Relaxed point defects in La2Ni3 (Cmce)

Each is one defect in a periodic cell, named by the atoms that it adds and removes. Nearby atoms may have rearranged, and its site needn't be the most stable one. Unless it was free, the lattice is the bulk crystal's, which may come from another functional.

One interstitial C atom (CLa8Ni12), relaxed in r2SCAN with the lattice free:
21
Lattice="5.0233 -0.1405 0.094 -7.3995 -4.5723 -0.0943 -0.2981 0.1561 -16.3145" pbc="T T T"
La 2.222 -1.339 -15.519
Ni -1.62 -3.678 -14.458
Ni -4.063 -3.621 -14.539
La -0.275 -1.37 -13.07
Ni -5.353 -4.419 -12.653
La -2.7 -3.139 -11.572
C 2.836 -0.572 -11.131
Ni 1.303 -0.92 -10.091
Ni -1.069 -0.925 -9.905
La -5.049 -3.242 -8.978
Ni 0.046 -0.057 -7.978
La -2.458 -1.449 -7.328
Ni -6.099 -3.765 -6.115
Ni -3.606 -3.85 -6.095
La 0.047 -1.479 -4.812
Ni 2.48 -0.066 -4.022
La -2.511 -3.227 -3.334
Ni 1.18 -0.867 -2.056
Ni -1.345 -0.795 -2.116
La -5.062 -3.131 -0.913
Ni -2.471 -4.681 -0.142
